Relaxed structures: Sc2FeO3S

In Sc2FeO3S, one S atom in 4 was replaced by P, Se or Sb. All runs used one cell of 28 atoms, in which the atoms and the lattice relaxed.

P substituting for S in Sc2FeO3S (P-6m2), 1 in 4, spin-polarized, relaxed in PBEsol (VASP):
{"group": "P-6m2", "cell": {"a": 6.609, "c": 10.686}, "sites": [["Fe", "1f", "2/3", "1/3", 0.5], ["Fe", "3k", 0.1667, 0.3335, 0.5], ["O", "1b", 0, 0, 0.5], ["O", "2h", "1/3", "2/3", 0.2348], ["O", "3k", 0.0002, 0.5001, 0.5], ["O", "6n", 0.3359, 0.1679, 0.2371], ["P", "1a", 0, 0, 0], ["S", "3j", 0.5003, 0.0007, 0], ["Sc", "2i", "2/3", "1/3", 0.1718], ["Sc", "6n", 0.1658, 0.3316, 0.1723]]}

Se substituting for S in Sc2FeO3S (P-6m2), 1 in 4, spin-polarized, relaxed in PBEsol (VASP):
{"group": "P-6m2", "cell": {"a": 6.652, "c": 10.549}, "sites": [["Fe", "1f", "2/3", "1/3", 0.5], ["Fe", "3k", 0.1667, 0.3335, 0.5], ["O", "1b", 0, 0, 0.5], ["O", "2h", "1/3", "2/3", 0.2391], ["O", "3k", 0, 0.5, 0.5], ["O", "6n", 0.3355, 0.1678, 0.2357], ["S", "3j", 0.0033, 0.5017, 0], ["Sc", "2i", "2/3", "1/3", 0.1696], ["Sc", "6n", 0.1677, 0.3354, 0.1763], ["Se", "1a", 0, 0, 0]]}

Sb substituting for S in Sc2FeO3S (P-6m2), 1 in 4, spin-polarized, relaxed in PBEsol (VASP):
{"group": "P-6m2", "cell": {"a": 6.655, "c": 10.609}, "sites": [["Fe", "1f", "2/3", "1/3", 0.5], ["Fe", "3k", 0.167, 0.3341, 0.5], ["O", "1b", 0, 0, 0.5], ["O", "2h", "1/3", "2/3", 0.2502], ["O", "3k", 0.0008, 0.5004, 0.5], ["O", "6n", 0.3418, 0.1709, 0.2423], ["S", "3j", 0.008, 0.504, 0], ["Sb", "1a", 0, 0, 0], ["Sc", "2i", "2/3", "1/3", 0.169], ["Sc", "6n", 0.1683, 0.3365, 0.1926]]}
